Relaxed structures: P63/mmc WB2(10-12) on Fm-3m TaN(100)

1 cell of WB2(10-12) on 5 of TaN(100), with [1-210] along [011]; the film is strained by +4.3% and +3.2% in the plane and −1.9% along its normal. The learned potential PET-MAD placed the film on the substrate, for up to three pairs of terminations. DFT then relaxed up to 6 Å on each side of the interface, with the rest of the substrate held and the rest of the film rigid, and the same atoms of each slab alone.

The interface (40 B, 30 N, 30 Ta and 20 W atoms), relaxed in r2SCAN+rVV10:
120
Lattice="3.1032 0 0 0 15.5158 0 0 0 38.4" pbc="T T F"
N 2.826 3.003 7.006
N 2.826 6.106 7.006
N 2.826 9.209 7.006
N 2.826 12.312 7.006
N 2.826 15.415 7.006
Ta 1.272 1.448 7.367
Ta 1.272 4.551 7.367
Ta 1.272 7.654 7.367
Ta 1.272 10.757 7.367
Ta 1.272 13.86 7.367
Ta 2.865 3.025 9.292
Ta 2.865 6.128 9.292
Ta 2.865 9.231 9.292
Ta 2.865 12.334 9.292
Ta 2.865 15.437 9.292
N 1.314 1.476 9.543
N 1.314 4.58 9.543
N 1.314 7.683 9.543
N 1.314 10.786 9.543
N 1.314 13.889 9.543
N 2.802 3.011 11.547
N 2.802 6.114 11.547
N 2.802 9.217 11.547
N 2.802 12.32 11.547
N 2.802 15.423 11.547
Ta 1.259 1.462 11.758
Ta 1.259 4.565 11.758
Ta 1.259 7.668 11.758
Ta 1.259 10.771 11.758
Ta 1.259 13.874 11.758
Ta 0.046 6.191 13.726
Ta 3.1 9.393 13.738
Ta 3.084 12.591 13.74
Ta 0.023 0.081 13.762
Ta 0.03 3.108 13.765
N 1.56 7.798 13.9
N 1.527 10.981 13.903
N 1.576 4.641 14.042
N 1.565 1.603 14.083
N 1.542 14.064 14.145
N 3.02 6.201 15.927
N 3.043 9.332 15.932
N 3.054 0.047 15.961
Ta 1.445 7.752 16.047
Ta 1.463 10.862 16.021
N 3.072 3.116 16.067
N 3.061 12.465 16.12
Ta 1.464 4.679 16.272
Ta 1.493 1.473 16.41
Ta 1.501 14.085 16.413
N 1.534 8.034 18.07
N 1.536 10.751 18.106
Ta 3.082 6.356 18.171
N 1.532 4.522 18.35
Ta 3.082 12.358 18.44
N 1.533 1.584 18.517
Ta 3.084 15.451 18.524
N 1.533 13.913 18.656
Ta 3.085 9.399 18.774
Ta 3.083 2.991 19.204
W 1.534 5.394 20.311
B 3.086 7.207 20.351
B 3.083 11.453 20.565
W 1.525 13.328 20.761
B 3.081 15.223 20.941
B 1.532 3.186 20.97
B 1.533 7.52 21.113
B 3.083 4.08 21.442
W 3.082 9.322 21.426
B 1.53 11.206 21.542
B 1.53 0.02 21.727
W 3.081 1.866 22.085
W 3.085 6.214 22.534
B 1.531 8.104 22.755
B 1.532 12.423 22.946
W 3.083 14.261 23.164
B 3.083 4.066 23.257
B 1.531 0.586 23.418
B 3.083 8.39 23.544
W 1.531 10.316 23.74
B 1.532 4.964 23.785
B 3.083 12.145 23.959
B 3.083 0.892 24.253
W 1.531 2.799 24.484
W 1.532 7.131 24.874
B 3.083 9.042 25.114
B 3.084 13.358 25.371
B 1.53 4.987 25.59
W 1.532 15.194 25.619
B 3.082 1.58 25.868
B 1.531 9.326 25.878
W 3.083 11.227 26.128
B 3.082 5.913 26.151
B 1.531 13.058 26.371
B 1.531 1.883 26.662
W 3.081 3.775 26.894
W 3.083 8.076 27.24
B 1.532 9.971 27.497
B 1.532 14.317 27.747
W 3.083 0.622 27.991
B 3.08 5.931 27.98
B 1.53 2.515 28.263
B 3.083 10.299 28.322
B 1.53 6.83 28.526
W 1.531 12.155 28.493
B 3.082 13.983 28.705
B 3.082 2.828 29.058
W 1.528 4.685 29.246
W 1.534 9.029 29.62
B 3.081 10.837 30.093
W 1.531 1.553 30.304
B 3.082 15.296 30.317
B 1.529 6.876 30.45
B 3.081 7.607 30.667
B 1.531 11.331 30.697
W 3.082 13.07 30.721
B 3.081 3.217 30.924
B 1.529 14.797 30.919
B 1.531 3.778 31.415
W 3.082 5.452 31.412

The strained slab of P63/mmc WB2(10-12) alone (40 B and 20 W atoms), relaxed in r2SCAN+rVV10:
60
Lattice="3.1032 0 0 0 15.5158 0 0 0 25.6" pbc="T T F"
B 2.874 7.176 7.206
W 1.322 5.456 7.337
B 1.322 7.77 7.56
B 2.874 11.592 7.715
W 1.322 13.324 7.922
B 1.322 3.256 7.989
B 2.874 15.058 7.951
B 2.874 3.998 8.146
W 2.874 9.311 8.331
B 1.323 11.099 8.342
B 1.322 0.059 8.538
W 2.874 1.836 9.03
W 2.874 6.26 9.454
B 1.322 8.097 9.599
B 1.323 12.447 9.922
B 2.874 4.083 10.162
W 2.874 14.306 10.201
B 1.322 0.593 10.333
B 2.874 8.434 10.382
B 1.322 4.982 10.678
W 1.323 10.307 10.695
B 2.874 12.131 10.914
B 2.874 0.944 11.169
W 1.322 2.852 11.411
W 1.322 7.165 11.785
B 2.874 9.039 12.021
B 2.875 13.38 12.297
B 1.322 5.009 12.516
W 1.323 15.216 12.545
B 2.873 1.602 12.794
B 1.323 9.348 12.804
B 2.873 5.935 13.077
W 2.874 11.248 13.054
B 1.323 13.08 13.297
B 1.322 1.905 13.588
W 2.873 3.797 13.82
W 2.875 8.098 14.166
B 1.323 9.993 14.423
B 1.323 14.339 14.673
W 2.874 0.644 14.917
B 2.872 5.952 14.907
B 1.322 2.537 15.189
B 2.874 10.321 15.249
W 1.323 12.176 15.419
B 1.322 6.851 15.452
B 2.874 14.005 15.631
B 2.873 2.849 15.984
W 1.32 4.707 16.172
W 1.325 9.051 16.546
B 2.873 10.859 17.019
W 1.322 1.575 17.231
B 2.874 15.318 17.243
B 1.321 6.898 17.376
B 2.872 7.629 17.593
B 1.322 11.353 17.623
W 2.873 13.092 17.647
B 1.321 14.819 17.845
B 2.873 3.239 17.851
B 1.322 3.8 18.341
W 2.873 5.473 18.338
